Relaxed structures from a DFT study of interstitial H in amorphous In-Ga-Zn oxide (In:Ga:Zn = 1:2:1)

They can include metastable forms and reference structures, such as a clean host or a free molecule. Learned potentials proposed many of the starting structures, and made any amorphous part.

A periodic cell (Ga36HIn18O99Zn18, charge +1), relaxed in r2SCAN:
172
Lattice="12.9681 0 0 0 12.9681 0 0 0 12.9681" pbc="T T T"
In 8.565 12.823 0.037
Ga 5.841 10.72 0.091
Ga 1.207 6.303 0.228
O 2.675 7.552 0.244
Ga 11.432 8.403 0.197
O 12.771 4.922 0.4
O 5.157 4.954 0.408
Zn 3.419 3.966 0.459
O 11.64 10.255 0.464
O 2.175 12.888 0.589
Ga 1.718 1.769 0.675
O 6.873 9.273 0.693
O 9.68 8.232 0.797
Ga 8.659 9.82 0.787
In 11.194 1.472 0.93
O 0.022 7.677 0.902
O 3.656 2.099 1.016
O 7.22 11.792 1.108
O 4.714 11.885 1.073
O 7.696 3.619 1.158
Ga 9.127 6.49 1.174
O 1.916 10.146 1.317
O 2.282 5.249 1.375
O 9.213 1.112 1.594
O 7.362 6.542 1.622
Ga 6.489 4.948 1.689
Zn 3.46 6.687 1.792
Ga 0 4.106 2.045
O 11.962 12.757 2.01
Ga 0.832 8.902 2.075
O 1.08 2.574 2.212
O 11.361 3.134 2.215
Zn 6.381 8.142 2.221
O 10.349 5.877 2.348
O 9.457 10.672 2.286
Ga 11.311 11.025 2.302
Ga 6.052 12.575 2.331
O 6.369 1.433 2.413
Ga 8.001 2.22 2.373
In 2.898 11.697 2.382
Zn 4.506 1.965 2.749
O 4.623 7.643 2.89
O 12.243 9.487 2.934
O 4.261 0.094 3.341
O 1.831 7.878 3.275
O 6.195 4.694 3.462
O 1.076 11.817 3.471
O 0.509 4.764 3.746
Ga 12.585 0.081 3.792
O 8.794 2.996 3.844
O 3.652 3.308 3.8
O 7.318 8.732 3.816
Ga 10.66 2.847 3.898
O 6.668 11.723 3.86
Ga 3.474 8.566 3.988
Ga 10.624 6.105 4.091
O 3.626 10.423 4.05
In 8.379 10.578 4.128
In 1.69 3.017 4.222
Zn 0.7 6.673 4.286
H 1.275 11.453 4.356
O 11.421 11.493 4.364
O 11.258 1.233 4.493
Ga 4.842 4.324 4.69
O 11.823 7.347 4.749
Ga 11.593 9.434 4.687
O 1.019 1.121 4.798
O 11.016 4.396 4.904
In 5.035 12.146 5.046
In 7.754 4.324 5.08
O 9.07 6.346 5.12
O 9.8 9.299 5.132
Ga 7.617 7.6 5.173
O 6.024 3.199 5.581
Zn 10.456 12.71 5.723
O 3.242 8.304 5.814
O 6.746 6.102 5.871
O 4.062 5.3 6.053
Zn 3.018 10.2 6.087
O 1.538 11.439 6.101
Ga 1.903 0.323 6.164
O 8.704 11.448 6.171
O 1.519 3.512 6.347
In 12.63 4.505 6.258
O 0.849 6.351 6.259
O 12.625 9.434 6.256
O 3.679 0.171 6.432
O 6.099 0.369 6.645
O 9.385 1.143 6.665
Zn 2.739 6.671 6.7
O 7.597 8.642 6.721
O 4.882 10.677 6.716
O 8.82 4.085 6.941
Ga 9.15 9.683 6.898
In 12.329 7.576 7.142
Ga 0.04 11.027 7.088
Ga 5.479 5.817 7.178
In 9.382 6.192 7.255
O 11.532 12.031 7.296
In 5.526 2.391 7.378
Ga 10.002 2.659 7.36
O 11.857 2.821 7.372
Zn 5.861 9.153 7.442
In 7.965 12.949 7.623
O 11.436 5.638 7.651
O 10.248 8.111 7.653
Ga 4.925 12.257 7.769
O 1.178 0.642 7.856
Ga 2.422 3.855 7.911
O 5.165 7.379 8.053
O 5.958 4.429 8.23
O 3.698 2.581 8.369
O 2.637 5.624 8.432
Ga 0.065 1.989 8.53
O 9.171 10.29 8.684
O 7.019 1.912 8.807
O 0.912 10.94 8.775
Zn 10.557 11.748 8.89
O 6.456 12.093 8.931
In 7.742 3.934 9.109
O 3.708 11.913 9.129
Ga 1.96 12.45 9.135
O 9.726 3.025 9.213
O 12.755 8.19 9.171
O 1.238 3.244 9.307
Zn 10.77 4.713 9.329
O 8.973 5.734 9.299
O 5.929 9.471 9.499
O 9.136 12.883 9.529
In 10.351 8.616 9.75
O 12.054 1.255 9.923
Ga 5.389 7.749 9.866
Ga 0.255 9.811 10.085
Ga 2.928 5.949 10.223
In 7.765 10.374 10.274
O 11.401 10.424 10.262
In 3.215 2.388 10.445
Zn 4.781 10.887 10.359
In 6.543 0.661 10.464
Zn 12.723 6.727 10.514
O 3.63 7.642 10.479
O 1.876 0.628 10.556
In 10.02 1.479 10.623
O 11.985 4.886 10.719
O 8.536 8.459 10.682
O 4.01 4.549 10.813
O 6.313 6.595 10.927
Zn 8.313 6.601 11.064
O 7.143 3.999 11.176
Ga 0.179 0.67 11.308
O 4.707 1.168 11.262
Zn 0.631 3.965 11.299
O 1.392 5.961 11.282
O 11.389 7.774 11.45
O 1.496 9.657 11.396
O 6.462 11.588 11.462
Ga 5.63 5.014 11.564
O 12.92 11.879 11.645
O 8.001 1.465 11.761
Ga 3.02 8.75 11.923
O 4.386 9.968 12.02
Ga 11.122 11.291 11.97
O 2.114 3.045 12.142
O 10.567 0.115 12.237
O 9.158 10.831 12.208
O 10.168 2.946 12.269
Ga 8.364 3.387 12.43
Zn 11.028 4.756 12.465
O 9.203 5.535 12.515
O 12.949 1.753 12.759
Zn 1.247 11.187 12.836
Zn 4.049 0.44 12.913

A periodic cell (Ga36HIn18O99Zn18, charge +1), relaxed in HSE06:
172
Lattice="12.9681 0 0 0 12.9681 0 0 0 12.9681" pbc="T T T"
In 8.575 12.82 0.038
Ga 5.848 10.723 0.084
Ga 1.202 6.31 0.226
O 2.658 7.574 0.22
Ga 11.431 8.416 0.199
Zn 3.424 3.97 0.442
O 12.772 4.925 0.401
O 5.176 4.95 0.401
O 11.625 10.263 0.478
O 2.188 12.893 0.59
Ga 1.725 1.768 0.675
O 6.881 9.293 0.713
O 9.687 8.242 0.813
Ga 8.668 9.826 0.801
In 11.196 1.466 0.93
O 0.017 7.686 0.902
O 3.664 2.106 1.014
O 7.685 3.598 1.149
O 7.216 11.815 1.093
O 4.721 11.878 1.071
Ga 9.131 6.501 1.184
O 2.3 5.267 1.346
O 1.898 10.16 1.331
O 9.211 1.131 1.571
O 7.366 6.536 1.636
Ga 6.5 4.942 1.688
Zn 3.463 6.721 1.755
Ga 0.009 4.099 2.036
O 11.938 12.764 2.025
Ga 0.821 8.908 2.078
O 1.101 2.585 2.206
O 11.376 3.12 2.213
Zn 6.388 8.142 2.235
O 9.446 10.676 2.31
Ga 11.299 11.032 2.321
Ga 6.057 12.567 2.335
O 6.38 1.421 2.445
Ga 8.002 2.22 2.38
O 10.327 5.883 2.375
In 2.9 11.693 2.382
Zn 4.503 1.952 2.751
O 4.613 7.662 2.879
O 12.243 9.502 2.948
O 4.27 0.073 3.333
O 1.819 7.882 3.27
O 6.192 4.666 3.455
O 1.085 11.856 3.471
O 0.527 4.763 3.724
Ga 12.575 0.09 3.797
O 8.801 3.013 3.839
O 3.653 3.271 3.843
O 7.338 8.72 3.828
Ga 10.667 2.858 3.895
O 6.664 11.709 3.864
Ga 3.459 8.565 3.981
O 3.61 10.419 4.043
Ga 10.626 6.108 4.109
In 8.368 10.566 4.144
In 1.685 3.026 4.224
Zn 0.691 6.668 4.286
H 1.268 11.472 4.346
O 11.424 11.502 4.37
O 11.253 1.245 4.496
Ga 4.846 4.312 4.69
Ga 11.589 9.434 4.694
O 1.01 1.141 4.806
O 11.82 7.355 4.75
O 11.048 4.399 4.902
In 5.041 12.152 5.044
In 7.751 4.312 5.091
O 9.089 6.35 5.157
Ga 7.637 7.593 5.185
O 9.801 9.316 5.15
O 6.028 3.209 5.603
Zn 10.453 12.714 5.732
O 6.753 6.093 5.849
O 3.221 8.304 5.802
O 4.077 5.31 6.04
Zn 3.018 10.207 6.069
O 1.516 11.436 6.091
Ga 1.89 0.313 6.152
O 8.685 11.442 6.184
O 1.511 3.534 6.35
In 12.625 4.506 6.282
O 0.831 6.354 6.266
O 12.602 9.434 6.269
O 3.663 0.138 6.413
O 6.079 0.387 6.65
O 9.367 1.14 6.673
Zn 2.733 6.661 6.69
O 7.598 8.641 6.72
O 4.886 10.682 6.702
O 8.835 4.083 6.933
Ga 9.141 9.682 6.91
In 12.324 7.581 7.148
Ga 0.029 11.027 7.086
Ga 5.493 5.814 7.16
In 9.403 6.179 7.268
O 11.527 12.029 7.301
In 5.533 2.408 7.394
Ga 9.995 2.649 7.365
O 11.849 2.823 7.39
Zn 5.861 9.155 7.436
In 7.945 12.949 7.614
O 11.443 5.642 7.66
O 10.245 8.103 7.675
O 1.179 0.642 7.848
Ga 4.908 12.259 7.757
Ga 2.414 3.847 7.918
O 5.178 7.371 8.04
O 5.98 4.437 8.22
O 3.704 2.588 8.376
O 2.641 5.611 8.435
Ga 0.063 1.978 8.532
O 9.163 10.285 8.697
O 7.005 1.92 8.819
O 0.901 10.945 8.77
Zn 10.543 11.748 8.89
O 6.435 12.108 8.919
In 7.744 3.93 9.115
O 3.698 11.903 9.116
Ga 1.956 12.445 9.124
O 9.716 3.014 9.212
O 12.759 8.194 9.166
O 1.234 3.233 9.305
Zn 10.768 4.696 9.334
O 8.969 5.716 9.29
O 5.942 9.455 9.493
O 9.13 12.903 9.51
Ga 5.395 7.734 9.849
In 10.362 8.631 9.754
O 12.056 1.259 9.932
Ga 0.253 9.812 10.078
Ga 2.934 5.941 10.222
In 7.767 10.34 10.286
O 11.403 10.433 10.267
Zn 4.796 10.881 10.34
In 3.216 2.37 10.444
O 1.867 0.625 10.54
In 6.538 0.647 10.452
Zn 12.721 6.732 10.518
O 3.641 7.631 10.469
In 10.021 1.471 10.615
O 11.98 4.893 10.722
O 8.558 8.454 10.684
O 4.015 4.547 10.819
O 6.316 6.585 10.912
Zn 8.32 6.593 11.066
O 4.707 1.153 11.249
O 7.153 3.998 11.178
Ga 0.181 0.668 11.312
Zn 0.641 3.978 11.292
O 1.396 5.963 11.277
O 11.41 7.813 11.446
O 1.514 9.675 11.37
O 6.48 11.566 11.445
Ga 5.638 5.011 11.562
O 12.917 11.883 11.657
O 7.986 1.438 11.756
Ga 3.027 8.756 11.895
O 4.394 9.969 12.007
Ga 11.126 11.294 11.979
O 2.116 3.028 12.129
O 10.562 0.117 12.232
O 10.143 2.938 12.249
O 9.164 10.835 12.224
Ga 8.335 3.318 12.426
Zn 11.015 4.747 12.463
O 9.221 5.572 12.529
O 12.951 1.736 12.77
Zn 1.266 11.193 12.827
Zn 4.06 0.446 12.922

A periodic cell (Ga36In18O99Zn18), relaxed in r2SCAN:
171
Lattice="12.9681 0 0 0 12.9681 0 0 0 12.9681" pbc="T T T"
In 8.526 12.819 0.011
Ga 11.416 8.38 0.101
Ga 5.818 10.7 0.084
O 0.054 1.437 0.155
Ga 1.207 6.301 0.23
O 2.676 7.568 0.226
O 11.67 10.235 0.336
O 2.241 12.609 0.291
O 12.732 4.968 0.449
O 5.222 5.225 0.52
O 6.851 9.231 0.644
Zn 2.59 3.551 0.686
Ga 8.62 9.824 0.746
O 9.692 8.253 0.774
O 12.956 7.687 0.856
In 11.131 1.4 1.03
O 3.367 1.834 1.115
O 7.244 11.729 1.115
O 4.73 11.861 1.081
O 7.687 3.647 1.19
Ga 9.214 6.503 1.217
Ga 1.505 1.075 1.332
O 2.289 5.273 1.348
Zn 3.822 6.462 1.371
O 1.779 10.14 1.358
O 9.129 1.106 1.593
Ga 6.56 5.022 1.76
O 7.506 6.574 1.822
Ga 12.842 4.15 2.091
Ga 0.799 8.831 2.082
Ga 11.285 10.918 2.063
O 1.131 2.751 2.216
Zn 6.39 8.156 2.228
O 11.702 12.657 2.219
O 6.316 1.435 2.338
O 11.313 3.092 2.269
O 9.461 10.614 2.265
Ga 6.051 12.554 2.314
Ga 7.948 2.228 2.389
O 10.485 5.904 2.353
In 2.927 11.589 2.365
Zn 4.441 1.898 2.723
O 4.628 7.543 2.745
O 1.322 12.89 2.792
O 12.254 9.596 2.951
O 1.741 7.862 3.316
O 4.322 0.021 3.368
O 6.225 4.718 3.522
O 3.653 3.274 3.789
O 0.422 4.785 3.789
Ga 3.461 8.429 3.847
O 7.318 8.787 3.817
Ga 12.727 0.085 3.864
O 8.76 2.977 3.869
O 3.584 10.285 3.902
O 6.758 11.813 3.871
Ga 10.628 2.823 3.966
Ga 10.66 6.116 4.117
In 8.405 10.614 4.128
In 1.669 3.052 4.244
Zn 0.694 6.651 4.336
O 11.278 1.217 4.495
Ga 4.836 4.285 4.683
Ga 11.725 9.497 4.727
O 11.833 7.388 4.775
O 12.075 11.588 4.903
O 0.98 1.225 4.996
O 10.976 4.392 4.952
In 7.748 4.319 5.116
O 9.091 6.409 5.088
O 9.918 9.459 5.102
In 5.181 12.324 5.104
Ga 7.622 7.63 5.154
O 6.02 3.176 5.592
O 3.341 8.271 5.717
Zn 3.064 10.19 5.892
Zn 10.609 12.839 5.851
O 4.102 5.325 6.021
O 6.851 6.136 5.977
O 1.728 11.529 6.112
Ga 2.024 0.394 6.207
O 8.815 11.535 6.169
O 1.565 3.63 6.305
In 12.62 4.506 6.301
O 0.848 6.362 6.307
O 12.718 9.436 6.299
O 3.815 0.384 6.495
O 7.618 8.758 6.646
O 4.922 10.757 6.642
O 6.218 0.392 6.691
O 9.394 1.235 6.679
Zn 2.754 6.709 6.664
Ga 0.036 11.202 6.788
Ga 9.192 9.755 6.871
O 8.804 4.127 6.972
In 12.312 7.595 7.134
Ga 5.482 5.837 7.181
In 9.316 6.233 7.241
In 5.515 2.389 7.398
Ga 9.998 2.729 7.42
O 11.852 2.825 7.413
Zn 5.864 9.203 7.396
O 11.629 12.21 7.451
O 11.383 5.671 7.635
O 10.215 8.151 7.614
In 8.061 0.009 7.667
Ga 4.981 12.272 7.791
O 1.23 0.703 7.878
Ga 2.455 3.919 7.875
O 5.223 7.424 8.029
O 5.955 4.444 8.222
O 3.706 2.65 8.396
O 2.725 5.679 8.411
Ga 0.083 1.993 8.567
O 9.17 10.348 8.669
O 0.924 10.971 8.661
O 7.013 1.953 8.842
Zn 10.604 11.749 8.928
O 6.53 12.115 8.952
O 12.714 8.208 9.146
O 3.741 11.933 9.118
Ga 1.956 12.439 9.109
O 1.188 3.377 9.162
In 7.704 3.974 9.174
O 9.709 3.08 9.269
Zn 10.718 4.799 9.33
O 8.928 5.789 9.305
O 5.915 9.513 9.471
O 9.226 12.95 9.562
In 10.323 8.63 9.712
Ga 5.422 7.774 9.845
Ga 0.269 9.863 9.944
O 12.206 1.492 10.152
Ga 2.954 5.964 10.22
O 11.401 10.402 10.242
In 7.745 10.412 10.251
O 3.655 7.662 10.438
Zn 4.751 10.895 10.368
O 1.97 0.645 10.509
In 6.554 0.698 10.482
In 3.257 2.451 10.465
Zn 12.738 6.791 10.501
O 8.502 8.489 10.64
In 10.117 1.534 10.673
O 11.946 4.964 10.702
O 4.05 4.6 10.829
O 6.314 6.635 10.946
Zn 0.612 4.032 11.016
Zn 8.311 6.64 11.105
O 4.757 1.254 11.305
O 7.118 4.05 11.251
O 1.392 6.022 11.252
O 1.453 9.585 11.315
O 11.297 7.716 11.395
Ga 0.402 0.75 11.467
O 6.439 11.606 11.475
O 12.928 11.929 11.541
Ga 5.606 5.084 11.67
O 8.018 1.498 11.768
O 1.909 3.03 11.911
Ga 3.003 8.727 11.867
Ga 11.15 11.351 11.886
O 4.353 9.965 12.01
O 9.155 10.839 12.178
O 10.543 0.12 12.284
O 10.179 2.969 12.328
Ga 8.366 3.402 12.462
Zn 11.047 4.772 12.461
O 9.206 5.562 12.548
Zn 1.226 11.041 12.713
Zn 3.946 0.394 12.801

A periodic cell (Ga36In18O99Zn18), relaxed in HSE06:
171
Lattice="12.9681 0 0 0 12.9681 0 0 0 12.9681" pbc="T T T"
In 8.54 12.82 0.016
Ga 11.407 8.401 0.118
Ga 5.819 10.699 0.081
O 0.057 1.433 0.15
Ga 1.2 6.309 0.233
O 2.667 7.574 0.212
O 2.251 12.619 0.284
O 11.656 10.252 0.367
O 12.721 4.982 0.455
O 5.235 5.238 0.502
Zn 2.592 3.548 0.663
O 6.854 9.253 0.68
O 9.695 8.281 0.809
Ga 8.62 9.847 0.772
O 12.949 7.701 0.859
In 11.144 1.388 1.036
O 3.377 1.84 1.119
O 7.242 11.75 1.102
O 4.736 11.856 1.086
O 7.67 3.629 1.17
Ga 9.198 6.53 1.225
Ga 1.515 1.075 1.325
O 2.291 5.272 1.324
Zn 3.823 6.468 1.346
O 1.76 10.156 1.374
O 9.133 1.136 1.568
Ga 6.56 5.014 1.748
O 7.493 6.568 1.842
Ga 12.861 4.139 2.075
Ga 0.787 8.844 2.088
Ga 11.275 10.931 2.097
O 1.14 2.745 2.213
O 11.322 3.092 2.249
O 11.697 12.669 2.237
Zn 6.385 8.156 2.255
O 9.452 10.633 2.299
Ga 6.057 12.546 2.319
O 6.329 1.423 2.371
Ga 7.949 2.235 2.394
O 10.434 5.908 2.38
In 2.929 11.588 2.369
Zn 4.441 1.885 2.734
O 4.613 7.539 2.739
O 1.328 12.89 2.777
O 12.242 9.604 2.972
O 1.718 7.857 3.311
O 4.336 0.003 3.377
O 6.216 4.641 3.492
O 3.651 3.246 3.822
O 0.435 4.773 3.769
Ga 3.439 8.415 3.836
O 7.326 8.786 3.843
Ga 12.749 0.106 3.867
Ga 10.64 2.847 3.948
O 8.77 2.997 3.862
O 3.554 10.263 3.878
O 6.764 11.81 3.875
Ga 10.634 6.102 4.132
In 1.669 3.06 4.243
In 8.395 10.607 4.154
Zn 0.685 6.63 4.328
O 11.315 1.264 4.496
Ga 4.837 4.276 4.684
Ga 11.693 9.368 4.719
O 11.82 7.37 4.758
O 12.099 11.638 4.914
O 1.027 1.225 4.98
O 11.001 4.4 4.95
In 7.732 4.304 5.122
O 9.099 6.416 5.15
O 9.906 9.459 5.123
In 5.224 12.377 5.116
Ga 7.622 7.618 5.168
O 6.016 3.177 5.61
O 3.329 8.265 5.702
O 6.772 6.118 5.857
Zn 3.089 10.197 5.865
Zn 10.659 12.885 5.857
O 4.085 5.298 6.028
O 1.734 11.519 6.126
Ga 2.032 0.378 6.205
O 8.766 11.499 6.19
O 1.545 3.646 6.303
In 12.614 4.508 6.322
O 0.83 6.372 6.305
O 12.691 9.421 6.278
O 3.821 0.363 6.497
O 4.947 10.772 6.621
O 6.219 0.421 6.713
O 9.387 1.224 6.677
Zn 2.748 6.704 6.658
O 7.63 8.706 6.68
Ga 0.012 11.201 6.717
Ga 9.182 9.739 6.892
O 8.82 4.136 6.954
Ga 5.486 5.837 7.146
In 12.346 7.607 7.184
In 9.373 6.228 7.264
In 5.529 2.417 7.423
Ga 9.985 2.722 7.413
O 11.839 2.827 7.423
Zn 5.867 9.204 7.383
O 11.629 12.192 7.449
O 10.242 8.153 7.65
O 11.412 5.677 7.657
In 8.062 12.959 7.658
Ga 4.972 12.272 7.786
O 1.236 0.709 7.867
Ga 2.448 3.923 7.87
O 5.227 7.414 8.006
O 5.995 4.466 8.197
O 3.714 2.672 8.396
O 2.707 5.678 8.415
Ga 0.083 1.987 8.562
O 9.164 10.345 8.686
O 0.916 10.975 8.66
O 6.996 1.974 8.869
Zn 10.607 11.748 8.93
O 6.524 12.123 8.945
O 1.18 3.375 9.149
O 3.737 11.925 9.11
Ga 1.95 12.43 9.091
In 7.709 3.981 9.185
O 12.743 8.215 9.165
O 9.698 3.072 9.257
Zn 10.723 4.774 9.343
O 8.936 5.777 9.296
O 9.237 0.005 9.536
O 5.916 9.497 9.457
In 10.327 8.657 9.733
Ga 5.419 7.758 9.819
Ga 0.277 9.879 9.948
O 12.206 1.487 10.146
Ga 2.952 5.959 10.218
In 7.732 10.39 10.249
O 11.406 10.416 10.254
O 3.663 7.652 10.434
Zn 4.752 10.878 10.355
O 1.957 0.644 10.486
In 6.54 0.684 10.468
In 3.254 2.434 10.452
Zn 12.731 6.8 10.526
O 8.513 8.499 10.649
In 10.126 1.531 10.658
O 11.94 4.974 10.715
O 4.055 4.602 10.818
O 6.318 6.627 10.917
Zn 0.618 4.044 11.001
Zn 8.315 6.646 11.106
O 4.75 1.24 11.286
O 7.124 4.052 11.25
O 1.394 6.024 11.254
O 1.473 9.603 11.307
O 11.31 7.764 11.403
Ga 0.402 0.745 11.462
O 6.445 11.581 11.461
O 12.924 11.93 11.558
Ga 5.609 5.087 11.656
O 7.987 1.461 11.768
O 1.919 3.029 11.888
Ga 3.009 8.725 11.854
Ga 11.153 11.355 11.906
O 4.359 9.958 12.006
O 9.163 10.851 12.205
O 10.542 0.132 12.279
O 10.138 2.973 12.285
Ga 8.319 3.31 12.45
Zn 11.019 4.774 12.468
O 9.224 5.629 12.559
Zn 1.244 11.047 12.711
Zn 3.96 0.404 12.815

A periodic cell (Ga36HIn18O99Zn18, charge +1), relaxed in r2SCAN:
172
Lattice="12.9681 0 0 0 12.9681 0 0 0 12.9681" pbc="T T T"
In 8.569 12.842 0.037
Ga 5.853 10.73 0.097
Ga 1.209 6.301 0.229
Ga 11.426 8.417 0.201
O 2.639 7.602 0.291
Zn 3.437 3.973 0.445
O 12.782 4.923 0.4
O 5.17 4.97 0.41
O 11.647 10.263 0.495
O 2.204 12.904 0.592
Ga 1.731 1.78 0.678
O 6.88 9.282 0.697
O 9.681 8.25 0.812
Ga 8.662 9.845 0.807
In 11.204 1.491 0.93
O 0 7.665 0.919
O 3.672 2.114 1.018
O 7.254 11.787 1.125
O 4.743 11.906 1.079
O 7.709 3.638 1.161
Ga 9.136 6.503 1.172
O 2.297 5.253 1.36
O 1.925 10.185 1.355
O 9.222 1.13 1.594
O 7.373 6.555 1.619
Ga 6.499 4.964 1.694
Zn 3.468 6.685 1.8
Ga 0.015 4.113 2.048
Ga 0.892 8.859 2.033
O 11.957 12.789 2.031
O 1.095 2.583 2.217
O 11.374 3.148 2.22
Zn 6.4 8.153 2.226
O 10.356 5.886 2.343
O 9.484 10.663 2.315
Ga 11.323 11.056 2.318
Ga 6.082 12.59 2.337
O 6.387 1.449 2.407
Ga 8.017 2.241 2.375
In 2.936 11.722 2.405
Zn 4.525 1.984 2.749
O 4.651 7.63 2.885
O 12.416 9.616 2.997
O 4.287 0.116 3.348
O 1.876 7.857 3.262
O 6.215 4.717 3.47
O 1.138 11.934 3.521
H 0.78 11.038 3.584
O 0.528 4.783 3.741
Ga 12.599 0.135 3.816
O 8.807 3.018 3.848
O 3.671 3.336 3.791
O 7.331 8.748 3.824
Ga 10.673 2.876 3.905
O 6.695 11.748 3.87
Ga 3.514 8.564 3.983
O 3.671 10.418 4.035
Ga 10.637 6.132 4.084
In 8.393 10.592 4.146
In 1.712 3.044 4.229
Zn 0.716 6.689 4.285
O 11.445 11.525 4.375
O 11.265 1.269 4.518
Ga 4.859 4.342 4.693
O 11.843 7.387 4.704
Ga 11.621 9.441 4.699
O 1.028 1.162 4.809
O 11.035 4.429 4.903
In 7.767 4.34 5.086
O 9.09 6.371 5.121
O 9.826 9.319 5.14
In 5.056 12.158 5.052
Ga 7.632 7.617 5.182
O 6.037 3.214 5.584
Zn 10.474 12.722 5.739
O 3.27 8.307 5.805
O 6.775 6.117 5.895
Ga 1.916 0.291 6.131
O 4.082 5.323 6.054
Zn 3.022 10.204 6.06
O 1.591 11.433 6.232
O 8.72 11.46 6.182
O 1.537 3.559 6.345
In 12.64 4.527 6.265
O 0.851 6.382 6.26
O 12.635 9.445 6.277
O 3.703 0.206 6.414
O 6.119 0.382 6.653
O 9.399 1.152 6.68
Zn 2.749 6.683 6.695
O 7.613 8.663 6.727
O 4.898 10.691 6.711
O 8.84 4.099 6.942
Ga 9.169 9.699 6.908
Ga 0.054 11.035 7.119
Ga 5.493 5.834 7.187
In 12.347 7.597 7.172
In 9.393 6.208 7.257
O 11.538 12.034 7.311
In 5.533 2.399 7.377
Ga 10.017 2.671 7.366
O 11.87 2.843 7.38
Zn 5.871 9.17 7.446
In 7.977 12.959 7.633
O 11.449 5.66 7.657
O 10.261 8.127 7.663
O 1.2 0.671 7.837
Ga 4.93 12.269 7.765
Ga 2.432 3.869 7.917
O 5.176 7.396 8.063
O 5.967 4.441 8.233
O 3.71 2.599 8.375
O 2.646 5.641 8.436
Ga 0.081 1.994 8.526
O 9.183 10.304 8.695
O 7.03 1.927 8.808
O 0.887 10.972 8.831
Zn 10.569 11.762 8.909
O 6.462 12.104 8.939
In 7.752 3.947 9.109
O 3.716 11.931 9.127
Ga 1.967 12.469 9.11
O 9.736 3.039 9.218
O 12.761 8.214 9.197
O 1.246 3.257 9.311
Zn 10.78 4.727 9.332
O 8.983 5.748 9.3
O 5.933 9.489 9.508
O 9.14 12.893 9.543
In 10.356 8.632 9.761
O 12.066 1.261 9.922
Ga 5.399 7.766 9.876
Ga 0.252 9.836 10.128
Ga 2.94 5.959 10.226
In 7.771 10.391 10.279
O 11.396 10.436 10.295
In 3.221 2.39 10.444
Zn 4.785 10.909 10.364
O 1.883 0.635 10.548
In 6.554 0.677 10.463
Zn 12.732 6.742 10.524
O 3.644 7.648 10.507
In 10.033 1.493 10.626
O 11.997 4.9 10.721
O 8.539 8.475 10.689
O 4.02 4.56 10.822
O 6.324 6.608 10.93
Zn 8.322 6.615 11.064
O 7.155 4.014 11.178
Ga 0.191 0.673 11.307
O 4.719 1.181 11.264
Zn 0.641 3.969 11.295
O 1.405 5.977 11.288
O 1.494 9.662 11.437
O 11.39 7.781 11.461
O 6.474 11.605 11.475
Ga 5.642 5.027 11.566
O 12.925 11.888 11.675
O 8.008 1.483 11.764
Ga 3.027 8.761 11.939
O 4.39 9.986 12.028
Ga 11.127 11.305 11.998
O 2.124 3.052 12.141
O 10.573 0.132 12.244
O 9.17 10.846 12.228
O 10.178 2.961 12.271
Ga 8.374 3.401 12.432
Zn 11.038 4.769 12.466
O 9.215 5.551 12.513
O 12.962 1.759 12.76
Zn 4.07 0.457 12.918
Zn 1.272 11.216 12.857
